Relaxed point defects in La2MoO6 (I41/acd)

Each is one defect in a periodic cell, named by the atoms that it adds and removes. Nearby atoms may have rearranged, and its site needn't be the most stable one. Unless it was free, the lattice is the bulk crystal's, which may come from another functional.

One O vacancy (La32Mo16O95), relaxed in r2SCAN:
143
Lattice="0 -11.6002 0 -11.6002 17.4003 0 2.9 8.7001 -16.0578" pbc="T T T"
O 1.48 -0.06 -16.036
O 1.462 2.84 -16.031
O -1.433 5.776 -16.032
O -4.316 8.614 -15.994
O 1.516 8.65 -16.031
O -1.405 11.608 -15.982
O -4.311 14.43 -16.048
O -7.218 14.512 -16.047
O -1.415 14.499 -16.035
O -4.319 17.329 -16.036
O -7.219 17.406 -16.035
O -7.221 23.229 -16.04
La 0.033 7.22 -14.858
La -8.678 21.741 -14.857
La 0.035 1.421 -14.774
La -2.865 10.113 -14.801
La -5.759 13.014 -14.812
La -8.668 15.934 -14.789
La -2.881 15.916 -14.79
La -5.772 18.82 -14.792
O 1.95 0.475 -13.162
O -1.916 2.382 -13.16
O 1.007 3.393 -13.172
O -0.951 5.324 -13.178
O -3.822 6.275 -13.161
O 1.927 6.251 -13.219
O -1.862 8.214 -13.17
O 0.987 9.143 -13.169
O -4.796 9.169 -13.152
O -6.752 11.096 -13.18
O -3.879 12.044 -13.173
O -7.728 13.986 -13.159
O -4.804 14.952 -13.18
O -6.745 16.894 -13.161
O -7.702 19.813 -13.193
O -0.966 11.075 -13.136
Mo -8.719 13.015 -12.05
Mo 0.002 -1.512 -12.024
Mo 0.042 4.376 -12.045
Mo -2.838 7.241 -12.037
Mo -5.778 10.144 -12.038
Mo -2.909 13.024 -12.038
Mo -5.77 15.92 -12.035
Mo -8.673 18.857 -12.047
O 1.93 -3.402 -10.908
O 0.969 -0.515 -10.916
O -1.941 0.464 -10.904
O 1.953 2.425 -10.915
O -0.924 3.395 -10.922
O -4.804 5.305 -10.912
O 1.012 5.357 -10.915
O -1.882 6.257 -10.899
O -3.818 8.205 -10.914
O -0.967 9.133 -10.864
O -6.752 9.156 -10.923
O -4.82 11.116 -10.886
O -7.732 12.049 -10.933
O -3.866 14.019 -10.916
O -6.749 14.957 -10.913
O -7.716 17.871 -10.92
La 0.019 1.454 -9.288
La -2.875 4.367 -9.276
La -5.791 7.229 -9.287
La -8.696 10.14 -9.273
La -5.79 13.028 -9.262
La -8.705 15.936 -9.269
La 0.001 7.255 -9.217
La -2.893 10.143 -9.231
O -1.387 0.009 -8.09
O -4.364 2.904 -8.072
O -7.211 5.782 -8.051
O -4.392 8.684 -8.081
O -7.29 14.483 -8.081
O 1.417 -2.893 -8.001
O -1.463 2.911 -8.048
O 1.427 2.895 -8.028
O -4.3 5.805 -8.03
O -1.416 5.807 -7.997
O -7.276 8.68 -8.031
O -10.105 11.588 -8.031
O -7.218 11.578 -8.049
O -10.119 17.398 -8.013
O -1.48 -2.895 -7.915
O -4.315 11.595 -7.949
La -0.008 -1.407 -6.763
La -2.859 1.481 -6.808
La -5.777 4.312 -6.828
La 0.008 4.361 -6.785
La -8.69 7.237 -6.803
La -5.817 10.106 -6.787
La -8.676 13.033 -6.804
La -2.95 7.262 -6.75
O -1.929 -0.397 -5.365
O -6.521 13.768 -5.443
O 0.79 -5.149 -5.25
O -3.957 9.155 -5.318
O -0.905 2.44 -5.184
O -7.684 5.249 -5.212
O -4.849 6.209 -5.162
O -3.85 3.319 -5.117
O -1.949 5.322 -5.084
O -6.828 8.168 -5.115
O -9.659 9.169 -5.149
O -7.714 11.102 -5.114
O -9.614 14.93 -5.111
O -10.541 17.852 -5.059
O -4.601 0.255 -4.663
O -1.124 -3.137 -4.579
Mo -3.258 -1.07 -4.315
Mo 0.041 1.471 -4.021
Mo -2.891 4.298 -3.982
Mo -5.828 7.168 -4.028
Mo -8.684 10.118 -4.001
Mo -8.561 15.855 -4.035
Mo 0.001 -4.316 -3.887
Mo -5.873 1.549 -3.886
O -7.44 3.135 -3.143
O -9.725 11.141 -2.984
O -0.926 0.472 -2.924
O -1.861 3.348 -2.878
O -3.862 5.276 -2.854
O -6.79 6.16 -2.909
O -4.867 8.119 -2.892
O -10.581 8.203 -2.858
O -0.944 -5.326 -2.769
O -9.464 5.135 -2.792
O -7.749 9.163 -2.82
O -10.528 13.98 -2.783
O -4.729 2.379 -2.713
O -6.735 12.017 -2.72
O -3.259 -1.158 -2.541
La 0.023 -7.283 -1.216
La -2.938 -4.413 -1.221
La -5.776 -1.491 -1.228
La 0.08 -1.425 -1.218
La -2.857 1.426 -1.217
La -5.734 4.286 -1.221
La -8.649 7.223 -1.218
La -8.632 12.98 -1.232
O -1.422 -2.947 -0.14
O -4.319 0.007 -0.005
O -7.218 2.829 -0.022
O -10.116 11.606 -0.011

One interstitial F atom (FLa32Mo16O96, charge -1), loosely relaxed in r2SCAN:
145
Lattice="0 11.6002 0 11.6002 0 0 -2.9 -2.9 -16.0578" pbc="T T T"
O -1.452 -2.872 -16.038
O 7.222 -0.034 -15.988
O 7.207 2.847 -16.025
O 1.456 5.733 -15.994
O 4.339 5.789 -16.019
La 2.886 -1.467 -14.871
La -0.018 1.431 -14.864
La 8.713 4.359 -14.855
La 8.7 -1.449 -14.805
La 5.715 1.464 -14.783
La 2.917 4.261 -14.786
La 0.008 7.245 -14.81
La 5.81 7.266 -14.848
F 5.169 3.709 -13.907
O -0.994 -0.499 -13.251
O 0.966 9.166 -13.257
O 4.77 -0.542 -13.196
O 1.604 0.166 -13.213
O -1.713 2.593 -13.216
O 0.915 3.326 -13.191
O -0.997 5.33 -13.236
O 7.74 6.297 -13.187
O 4.06 8.439 -13.217
O 6.79 9.16 -13.231
O 7.799 0.797 -13.075
O 3.46 2.004 -13.134
O 2.241 6.375 -13.077
O -1.91 8.218 -13.125
O 7.372 3.656 -12.85
O 5.099 5.91 -12.849
Mo 0.169 -1.284 -12.176
Mo 5.653 -1.641 -12.119
Mo -0.186 4.207 -12.116
Mo 6.032 4.579 -12.062
Mo 8.799 1.738 -11.984
Mo 8.704 7.243 -12.032
Mo 3.191 7.361 -11.981
Mo 2.582 1.134 -11.914
O 4.98 3.523 -11.12
O 6.594 -0.649 -11.016
O -1.878 0.577 -11.011
O 0.804 5.158 -11.019
O 2.037 8.296 -11.01
O -0.741 9.395 -10.97
O 1.142 -0.296 -10.883
O 3.788 0.357 -10.862
O 1.821 2.348 -10.86
O -1.187 3.29 -10.874
O -1.896 6.289 -10.909
O 7.766 8.257 -10.909
O 4.75 8.943 -10.875
O 7.771 2.391 -10.661
O 6.883 5.442 -10.73
O 3.828 6.319 -10.661
La 8.696 -1.437 -9.335
La 5.793 1.457 -9.321
La 2.904 4.344 -9.327
La 0.015 7.245 -9.332
La 2.901 -1.483 -9.237
La -0.032 1.447 -9.242
La 8.678 4.357 -9.21
La 5.807 7.227 -9.207
O 7.275 0.004 -8.114
O 4.305 2.893 -8.106
O 1.491 5.792 -8.11
O 10.12 8.704 -8.107
O -1.443 -0.02 -8.043
O 1.471 -0.023 -7.989
O 4.387 0.002 -8.033
O 1.413 2.898 -8.042
O 7.17 2.885 -7.969
O 10.101 2.897 -7.981
O -1.389 5.833 -8.044
O 4.38 5.766 -7.967
O 1.398 8.67 -8.037
O 4.312 8.689 -7.976
O 7.246 8.724 -8.039
O 7.289 5.794 -7.916
La 8.674 1.437 -6.805
La 2.894 1.451 -6.823
La 5.78 4.332 -6.757
La 0.005 4.355 -6.822
La 2.89 7.223 -6.8
La 8.719 7.271 -6.801
La -0.018 10.136 -6.812
La 5.808 10.155 -6.818
O 3.883 -0.478 -5.161
O 9.647 -0.49 -5.163
O 6.767 0.436 -5.179
O 0.924 0.504 -5.155
O 4.825 2.381 -5.16
O 1.882 3.357 -5.181
O 9.705 5.325 -5.173
O 0.964 6.247 -5.168
O 10.636 8.204 -5.159
O 1.95 9.169 -5.152
O 7.712 9.156 -5.152
O 10.585 2.465 -5.15
O 7.767 3.363 -5.14
O 3.819 5.308 -5.13
O 6.719 6.315 -5.132
O 4.792 8.274 -5.143
Mo 5.785 1.392 -4.034
Mo -0.03 1.485 -4.029
Mo 2.83 4.333 -4.026
Mo 8.766 4.321 -4.033
Mo -0.015 7.209 -4.026
Mo 5.77 7.298 -4.011
Mo 2.941 10.121 -4.028
Mo 8.677 10.143 -4.025
O 1.943 -0.514 -2.923
O 7.706 -0.482 -2.9
O 4.81 0.436 -2.893
O 10.615 0.491 -2.907
O 0.971 2.427 -2.895
O 6.751 2.374 -2.918
O 3.823 3.361 -2.923
O 9.709 3.354 -2.851
O 1.871 5.307 -2.888
O 7.764 5.285 -2.947
O 4.81 6.301 -2.896
O 10.6 6.257 -2.885
O 0.959 8.183 -2.912
O 6.773 8.233 -2.869
O 3.892 9.154 -2.859
O 9.66 9.178 -2.904
La 2.88 1.428 -1.262
La 5.77 4.32 -1.304
La 0 10.151 -1.262
La 8.706 1.457 -1.235
La -0.042 4.339 -1.214
La 2.91 7.244 -1.234
La 8.681 7.22 -1.207
La 5.8 10.104 -1.215
O 7.248 0.018 -0.059
O 4.331 2.84 -0.083
O 1.432 5.831 -0.055
O 7.166 5.763 -0.135
O 10.161 8.675 -0.054
O 1.421 2.913 -0.027
O 7.237 2.928 -0.023
O 4.339 5.746 -0.017
O 1.476 8.761 -0.044
O 4.333 11.532 -0.031
O 10.179 11.589 -0.038

One interstitial F atom (FLa32Mo16O96, charge +1), loosely relaxed in r2SCAN:
145
Lattice="0 11.6002 0 11.6002 0 0 -2.9 -2.9 -16.0578" pbc="T T T"
O -1.469 -2.865 -16.05
O -1.472 0.036 -16.054
O 7.224 -0.028 -16.051
O 7.225 2.871 -16.045
O 1.43 8.668 -16.043
La 2.877 -1.446 -14.828
La 8.683 -1.442 -14.828
La -0.019 1.453 -14.842
La 5.775 1.46 -14.824
La 2.879 4.356 -14.84
La 8.678 4.36 -14.834
La -0.017 7.253 -14.82
La 5.78 7.255 -14.843
O 4.803 -0.479 -13.175
O 1.9 0.48 -13.188
O 7.724 0.517 -13.17
O -1.91 2.44 -13.181
O 3.841 2.423 -13.175
O 0.947 3.357 -13.197
O 6.749 3.432 -13.179
O -1.007 5.295 -13.173
O 4.791 5.353 -13.181
O 1.939 6.284 -13.182
O 7.698 6.306 -13.179
O 3.886 8.236 -13.172
O 0.922 9.197 -13.158
O 6.756 9.187 -13.182
O -1.025 -0.466 -13.139
O -1.946 8.232 -13.146
Mo 5.772 -1.456 -12.057
Mo 2.863 1.452 -12.058
Mo -0.042 4.302 -12.064
Mo 2.925 7.236 -12.052
Mo -0.04 -1.442 -12.02
Mo 8.712 1.471 -12.05
Mo 5.778 4.394 -12.049
Mo 8.662 7.265 -12.037
O 0.958 -0.467 -10.907
O 6.741 -0.467 -10.929
O -1.958 0.484 -10.882
O 3.841 0.482 -10.917
O 1.892 2.424 -10.925
O 7.727 2.445 -10.937
O -1.003 3.349 -10.9
O 4.829 3.388 -10.927
O 0.929 5.298 -10.949
O 6.754 5.359 -10.908
O -1.966 6.281 -10.909
O 3.881 6.259 -10.898
O 1.939 8.194 -10.932
O 7.698 8.252 -10.906
O -0.987 9.182 -10.863
O 4.81 9.183 -10.9
La -0.015 7.103 -9.359
La 2.945 -1.367 -9.315
La 8.587 -1.363 -9.345
La -0.02 1.445 -9.261
La 5.78 1.487 -9.297
La 2.902 4.326 -9.3
La 8.666 4.341 -9.274
La 5.763 7.254 -9.258
O 1.341 8.77 -8.224
O 4.373 0.014 -8.071
O 7.256 0.021 -8.064
O 1.498 5.739 -8.126
F 9.987 8.721 -8.113
O -1.446 -0.046 -8.023
O 1.48 0.002 -7.989
O 1.397 2.884 -8.031
O 4.309 2.902 -8.032
O 7.194 2.908 -8.032
O 10.091 2.895 -8.029
O 4.373 5.8 -8.015
O 7.261 5.8 -8.005
O 10.142 5.822 -8.044
O 4.259 8.719 -8.026
O 7.209 8.709 -8.03
O 0.651 8.049 -7.155
La 2.894 1.477 -6.779
La 8.669 1.461 -6.789
La 5.769 4.345 -6.772
La -0.008 4.353 -6.807
La 2.898 7.2 -6.761
La 5.774 10.159 -6.796
La 8.61 7.198 -6.744
La -0.006 10.283 -6.676
O 9.663 -0.474 -5.151
O 3.929 -0.395 -5.164
O 6.753 0.474 -5.177
O 10.609 2.448 -5.152
O 7.734 3.386 -5.151
O 9.653 5.348 -5.157
O 3.828 5.352 -5.156
O 6.753 6.289 -5.163
O 4.813 8.237 -5.155
O 7.707 9.178 -5.159
O 0.951 0.503 -5.14
O 4.819 2.431 -5.138
O 1.908 3.383 -5.146
O 0.909 6.224 -5.131
O 10.527 8.201 -5.122
O 1.994 9.284 -5.13
Mo 5.768 1.417 -4.026
Mo -0.024 1.488 -4.007
Mo 2.865 4.37 -4.012
Mo 8.696 4.357 -4.016
Mo -0.082 7.209 -4.025
Mo 5.777 7.262 -4.02
Mo 2.962 10.233 -4.005
Mo 8.672 10.152 -4.021
O 7.691 -0.469 -2.912
O 1.944 -0.435 -2.88
O 4.792 0.463 -2.868
O 10.607 0.507 -2.892
O 0.949 2.45 -2.878
O 6.744 2.389 -2.912
O 3.845 3.404 -2.894
O 9.661 3.381 -2.883
O 1.896 5.328 -2.874
O 7.695 5.31 -2.9
O 4.8 6.291 -2.9
O 10.56 6.253 -2.857
O 0.909 8.199 -2.942
O 6.755 8.222 -2.894
O 3.891 9.21 -2.882
O 9.63 9.204 -2.87
La 5.779 4.353 -1.252
La 2.873 7.26 -1.252
La 2.881 1.455 -1.228
La 8.681 1.458 -1.24
La -0.025 4.361 -1.227
La 8.68 7.251 -1.235
La -0.015 10.159 -1.248
La 5.779 10.154 -1.232
O 7.231 0.043 -0.009
O 4.337 2.87 -0.011
O 7.229 2.94 -0.007
O 1.429 5.846 -0.007
O 4.327 5.772 -0.024
O 7.228 5.833 -0.008
O 1.431 8.745 -0.015
O 4.323 8.67 -0.002
O 7.229 8.736 -0.007
O 10.136 8.674 -0.014
O 10.136 11.572 -0.015

One interstitial F atom (FLa32Mo16O96, charge +3), loosely relaxed in r2SCAN:
145
Lattice="0 11.6002 0 11.6002 0 0 -2.9 -2.9 -16.0578" pbc="T T T"
O 7.224 -0.033 -16.052
O 4.323 -2.864 -16.029
O 4.324 0.027 -16.042
O -1.477 2.935 -16.041
O 7.227 2.869 -16.035
O -1.48 5.83 -16.046
O 1.41 5.765 -16.048
O 1.422 8.669 -16.013
La 8.694 -1.456 -14.852
La 2.875 -1.452 -14.801
La -0.021 1.436 -14.835
La 5.775 1.452 -14.82
La 2.876 4.343 -14.841
La 8.671 4.348 -14.808
La -0.026 7.244 -14.809
La 5.781 7.243 -14.838
O 4.91 -0.524 -13.161
O 1.943 0.536 -13.208
O -1.974 2.35 -13.157
O 0.988 3.324 -13.17
O 4.756 5.357 -13.177
O 7.735 6.34 -13.172
O 6.887 9.166 -13.196
O -1.078 -0.481 -13.142
O 7.664 0.419 -13.146
O 3.856 2.486 -13.144
O 6.696 3.42 -13.139
O -0.971 5.244 -13.139
O 1.887 6.226 -13.136
O -1.873 8.245 -13.115
O 3.857 8.156 -13.142
O 0.933 9.223 -13.094
Mo 5.945 -1.438 -12.073
Mo 2.853 1.514 -12.051
Mo -0.077 -1.425 -12.003
Mo 8.679 1.373 -12.032
Mo 0.015 4.285 -12.038
Mo 5.715 4.381 -12.03
Mo 2.923 7.154 -12.03
Mo 8.691 7.295 -12.034
O 0.927 -0.383 -10.973
O 3.858 0.508 -10.963
O 4.953 9.164 -10.967
O 6.829 -0.452 -10.853
O 7.733 2.392 -10.929
O 1.881 2.451 -10.872
O -0.974 3.319 -10.909
O 4.792 3.388 -10.858
O 0.945 5.289 -10.868
O 6.739 5.339 -10.926
O 3.898 6.187 -10.87
O -1.956 6.278 -10.908
O 1.998 8.151 -10.868
O 7.74 8.277 -10.88
O -1.947 0.435 -10.837
O -0.955 9.178 -10.784
La 3.17 -1.453 -9.534
La -0.042 7.081 -9.416
La 8.634 -1.39 -9.268
La -0.111 1.479 -9.293
La 5.798 1.492 -9.297
La 2.898 4.322 -9.255
La 8.652 4.338 -9.303
La 5.82 7.211 -9.284
O 0.826 9.999 -8.669
O 4.344 0.007 -8.109
O 10.084 2.908 -8.053
O -1.433 5.834 -8.07
O 1.467 5.861 -8.058
O 4.277 8.69 -8.108
O 1.453 -0.413 -8.037
O 7.262 0.014 -8.02
O 1.389 2.764 -8.002
O 4.294 2.897 -7.979
O 7.19 2.907 -8.025
O 4.37 5.799 -7.975
O 7.263 5.772 -8.008
O 7.235 8.686 -8.027
O 1.262 8.804 -7.97
O -1.425 -0.013 -7.891
F 10.085 8.691 -7.935
La -0.025 4.339 -6.792
La 5.775 10.145 -6.804
La 2.972 1.48 -6.733
La 8.642 1.486 -6.743
La 5.783 4.335 -6.736
La 2.965 7.196 -6.749
La 8.588 7.156 -6.721
La -0.218 10.23 -6.401
O 3.86 -0.459 -5.205
O 0.915 0.513 -5.219
O 4.784 2.394 -5.164
O 1.911 3.368 -5.187
O 9.661 5.319 -5.192
O 0.946 6.259 -5.181
O 4.789 8.237 -5.185
O 10.572 8.193 -5.162
O 7.63 9.13 -5.191
O 1.892 9.211 -5.156
O 9.525 -0.489 -5.068
O 6.721 0.436 -5.142
O 10.613 2.485 -5.143
O 7.719 3.373 -5.116
O 3.823 5.347 -5.143
O 6.74 6.294 -5.149
Mo 5.741 1.405 -4.009
Mo 0.012 1.525 -4.02
Mo 8.716 4.349 -4.008
Mo 2.851 4.353 -4.019
Mo -0.046 7.192 -4.031
Mo 5.783 7.301 -4.023
Mo 8.527 10.1 -3.976
Mo 2.897 10.175 -4.039
O 1.895 -0.457 -2.946
O 4.744 0.448 -2.893
O 10.649 0.546 -2.923
O 6.71 2.368 -2.889
O 1.006 2.472 -2.897
O 3.85 3.405 -2.908
O 9.666 3.374 -2.868
O 1.881 5.328 -2.898
O 7.723 5.312 -2.905
O 10.578 6.225 -2.906
O 4.831 6.333 -2.9
O 0.899 8.182 -2.917
O 6.768 8.279 -2.904
O 3.844 9.19 -2.908
O 9.569 9.171 -2.899
O 7.601 -0.501 -2.846
La 2.883 1.442 -1.227
La 8.669 1.453 -1.22
La 5.773 4.337 -1.232
La -0.023 4.351 -1.215
La 2.868 7.246 -1.224
La 8.673 7.237 -1.219
La -0.02 10.142 -1.234
La 5.757 10.151 -1.201
O 1.432 0.011 -0.013
O 1.437 2.926 -0.009
O 4.332 2.853 -0.002
O 4.319 5.758 -0.021
O 7.223 5.819 -0.008
O 7.226 8.727 -0.004
O 10.133 8.659 -0.005
O 10.127 11.558 -0.036

One interstitial F atom (FLa32Mo16O96, atomic moments summing to 0.9 μB), loosely relaxed in r2SCAN:
145
Lattice="0 11.6002 0 11.6002 0 0 -2.9 -2.9 -16.0578" pbc="T T T"
O 4.357 -2.88 -16.034
O -1.432 -2.847 -16.039
O 1.438 -0.05 -16.036
O 4.348 0.026 -16.04
O 7.249 -0.022 -16.034
O -1.478 2.943 -16.042
O 1.429 2.859 -16.041
O -1.429 5.843 -16.044
O 1.475 5.759 -16.045
O 7.257 8.676 -16.042
F 5.845 4.378 -14.943
La 8.626 4.385 -14.85
La 2.915 -1.458 -14.795
La 8.689 -1.444 -14.795
La -0.009 1.462 -14.794
La 5.764 1.509 -14.837
La 2.963 4.317 -14.842
La 0.009 7.238 -14.797
La 5.84 7.184 -14.844
O -0.963 -0.498 -13.204
O 4.825 -0.479 -13.176
O 1.953 0.515 -13.173
O 7.696 0.51 -13.165
O -1.954 2.44 -13.168
O 3.914 2.451 -13.172
O 0.985 3.388 -13.176
O -0.986 5.313 -13.18
O 7.691 6.245 -13.179
O 1.946 6.263 -13.165
O -1.95 8.184 -13.175
O 3.906 8.183 -13.165
O 0.977 9.186 -13.203
O 6.775 9.173 -13.177
O 6.824 3.314 -12.97
O 4.766 5.348 -12.971
Mo 0.005 -1.455 -12.058
Mo 5.8 -1.454 -12.048
Mo 2.927 1.475 -12.04
Mo 8.672 1.476 -12.03
Mo -0.002 4.352 -12.05
Mo 2.92 7.229 -12.028
Mo 8.677 7.219 -12.045
Mo 5.797 4.335 -11.945
O -1.924 0.463 -10.97
O 1.923 8.244 -10.96
O 0.97 -0.473 -10.932
O 6.769 -0.486 -10.913
O 3.877 0.484 -10.913
O 1.948 2.437 -10.912
O -0.959 3.369 -10.916
O 0.956 5.331 -10.913
O -1.945 6.257 -10.915
O 7.725 8.207 -10.917
O -0.965 9.168 -10.933
O 4.832 9.178 -10.912
O 7.769 2.39 -10.787
O 4.821 3.355 -10.819
O 6.774 5.329 -10.832
O 3.826 6.309 -10.795
La 2.902 -1.452 -9.279
La 8.697 -1.45 -9.285
La -0.001 1.453 -9.284
La 0.001 7.248 -9.28
La 5.801 1.45 -9.246
La 2.902 4.35 -9.245
La 8.697 4.348 -9.248
La 5.799 7.244 -9.249
O -1.414 -0.002 -8.06
O 1.484 -0.001 -8.043
O 4.377 -0.004 -8.028
O 7.289 -0.008 -8.032
O 1.41 2.892 -8.032
O 4.309 2.897 -7.994
O 7.209 2.901 -8
O 10.122 2.897 -8.032
O -1.409 5.81 -8.032
O 1.48 5.805 -8.028
O 4.389 5.797 -7.995
O 7.292 5.8 -7.997
O 1.413 8.703 -8.05
O 4.311 8.703 -8.032
O 7.221 8.702 -8.036
O 10.114 8.703 -8.046
La 2.894 1.446 -6.794
La 8.704 1.447 -6.804
La 5.803 4.348 -6.769
La 0.001 4.353 -6.802
La 2.897 7.255 -6.799
La 8.705 7.257 -6.793
La 5.801 10.147 -6.802
La -0.004 10.153 -6.813
O 3.876 -0.483 -5.153
O 9.661 -0.442 -5.168
O 0.944 0.487 -5.161
O 6.785 0.453 -5.153
O 1.923 3.383 -5.154
O 9.677 5.305 -5.166
O -0.929 8.216 -5.177
O 1.929 9.178 -5.157
O 7.723 9.199 -5.166
O 4.853 2.411 -5.135
O 10.618 2.449 -5.148
O 7.745 3.342 -5.139
O 3.865 5.33 -5.13
O 1.002 6.265 -5.138
O 6.735 6.293 -5.148
O 4.796 8.242 -5.143
Mo 5.822 1.433 -4.017
Mo -0.016 1.46 -4.026
Mo 8.732 4.318 -4.026
Mo 2.88 4.358 -4.016
Mo 0.028 7.259 -4.025
Mo 5.768 7.258 -4.016
Mo 2.911 10.14 -4.026
Mo 8.676 10.192 -4.038
O 9.664 9.205 -2.956
O 1.944 -0.465 -2.913
O 7.709 -0.461 -2.869
O 4.826 0.479 -2.889
O 10.615 0.49 -2.892
O 0.979 2.412 -2.894
O 6.783 2.404 -2.877
O 3.849 3.372 -2.896
O 9.703 3.369 -2.863
O 1.915 5.317 -2.864
O 7.746 5.299 -2.933
O 4.811 6.285 -2.87
O 10.637 6.295 -2.909
O 0.994 8.232 -2.886
O 6.762 8.225 -2.904
O 3.874 9.182 -2.87
La 0.034 4.312 -1.272
La 5.767 4.314 -1.274
La 8.697 7.253 -1.294
La 0.042 10.196 -1.284
La 5.772 10.188 -1.27
La 8.701 1.45 -1.213
La 2.906 1.451 -1.234
La 2.899 7.25 -1.217
O 7.162 5.768 -0.159
O 10.252 8.745 -0.194
O 10.189 5.703 -0.092
O 7.206 8.789 -0.082
O 1.452 2.938 -0.007
O 4.352 11.563 -0.007

One interstitial F atom (FLa32Mo16O96, charge +2, atomic moments summing to 0.9 μB), loosely relaxed in r2SCAN:
145
Lattice="0 11.6002 0 11.6002 0 0 -2.9 -2.9 -16.0578" pbc="T T T"
O -1.472 -2.867 -16.053
O -1.475 0.037 -16.052
O 7.227 2.876 -16.047
O 1.425 8.669 -16.034
La 2.879 -1.444 -14.824
La 8.676 -1.441 -14.835
La -0.02 1.454 -14.843
La 5.774 1.46 -14.826
La 2.877 4.355 -14.841
La 8.676 4.361 -14.839
La -0.022 7.25 -14.823
La 5.773 7.26 -14.848
O 4.813 -0.479 -13.172
O 1.897 0.481 -13.165
O 7.721 0.508 -13.165
O -1.922 2.432 -13.178
O 3.841 2.424 -13.168
O 0.962 3.34 -13.181
O 6.732 3.426 -13.165
O -0.996 5.271 -13.171
O 4.779 5.353 -13.182
O 7.669 6.307 -13.19
O -1.963 8.22 -13.15
O 3.876 8.234 -13.16
O 6.762 9.185 -13.171
O -1.004 -0.483 -13.137
O 1.925 6.284 -13.15
O 0.945 9.184 -13.135
Mo 5.781 -1.45 -12.052
Mo -0.038 4.283 -12.06
Mo 8.631 7.266 -12.052
Mo -0.025 -1.448 -12.013
Mo 2.864 1.459 -12.048
Mo 8.704 1.467 -12.045
Mo 5.76 4.396 -12.047
Mo 2.918 7.243 -12.037
O 0.958 -0.474 -10.885
O 6.749 -0.463 -10.918
O -1.957 0.48 -10.881
O 3.847 0.48 -10.913
O 1.901 2.427 -10.9
O 7.719 2.44 -10.927
O -1.005 3.328 -10.903
O 4.804 3.402 -10.911
O 0.915 5.283 -10.918
O 6.743 5.363 -10.912
O 3.88 6.26 -10.891
O 9.609 6.263 -10.936
O 1.937 8.193 -10.889
O 7.692 8.252 -10.897
O -0.985 9.165 -10.865
O 4.813 9.191 -10.894
La -0.087 7.1 -9.492
La 2.968 -1.356 -9.33
La 8.589 -1.359 -9.339
La -0.026 1.449 -9.261
La 5.78 1.49 -9.3
La 2.917 4.329 -9.295
La 8.653 4.333 -9.289
La 5.776 7.256 -9.269
O 1.291 8.753 -8.176
O 4.369 0.015 -8.073
O 7.259 0.023 -8.058
O -1.448 5.834 -8.092
O 1.493 5.826 -8.093
F 10.045 8.743 -8.09
O -1.444 -0.031 -7.992
O 1.461 -0.048 -7.977
O 1.389 2.918 -8.037
O 4.296 2.91 -8.038
O 7.19 2.908 -8.028
O 10.088 2.903 -8.025
O 4.374 5.8 -7.993
O 7.263 5.801 -8.012
O 4.252 8.712 -8.02
O 7.223 8.713 -8.039
O 0.716 7.868 -7.271
La 2.891 1.475 -6.783
La 8.655 1.476 -6.775
La 5.787 4.329 -6.762
La -0.043 4.356 -6.792
La 8.62 7.198 -6.757
La 5.785 10.17 -6.794
La 3.026 7.191 -6.681
La -0.055 10.334 -6.627
O 3.913 -0.403 -5.171
O 0.929 0.521 -5.154
O 6.742 0.46 -5.157
O 4.801 2.415 -5.162
O 10.605 2.478 -5.155
O 1.895 3.377 -5.16
O 9.656 5.364 -5.186
O 6.78 6.284 -5.167
O 4.847 8.233 -5.154
O 10.583 8.244 -5.193
O 7.71 9.168 -5.175
O 1.979 9.27 -5.18
O 9.64 -0.457 -5.145
O 7.737 3.399 -5.136
O 3.847 5.325 -5.14
O 0.923 6.243 -5.119
Mo 5.74 1.409 -4.024
Mo -0.024 1.519 -4.007
Mo 2.866 4.337 -4.01
Mo 8.706 4.384 -4.02
Mo -0.073 7.245 -4.04
Mo 5.822 7.263 -4.013
Mo 8.664 10.142 -4.022
Mo 2.939 10.217 -4.024
O 7.697 -0.497 -2.893
O 1.925 -0.445 -2.907
O 4.771 0.448 -2.869
O 10.607 0.539 -2.9
O 6.718 2.377 -2.915
O 0.962 2.468 -2.879
O 3.85 3.368 -2.9
O 9.666 3.406 -2.889
O 1.92 5.31 -2.873
O 7.703 5.328 -2.899
O 4.84 6.302 -2.9
O 10.557 6.285 -2.891
O 0.926 8.214 -2.948
O 6.79 8.238 -2.893
O 3.873 9.203 -2.905
O 9.659 9.187 -2.911
La 2.881 1.451 -1.224
La 8.675 1.464 -1.238
La 5.779 4.35 -1.242
La -0.023 4.365 -1.226
La 2.876 7.259 -1.246
La 8.681 7.253 -1.232
La -0.016 10.16 -1.244
La 5.772 10.158 -1.228
O 7.224 0.047 -0.008
O 4.333 2.869 -0.004
O 7.227 2.941 -0.005
O 10.124 2.877 0.001
O 1.428 5.848 -0.008
O 4.326 5.771 -0.024
O 7.227 5.835 -0.005
O 1.428 8.743 -0.015
O 4.319 8.673 0
O 7.225 8.738 -0.006
O 10.133 8.68 -0.019
O 10.13 11.578 -0.02
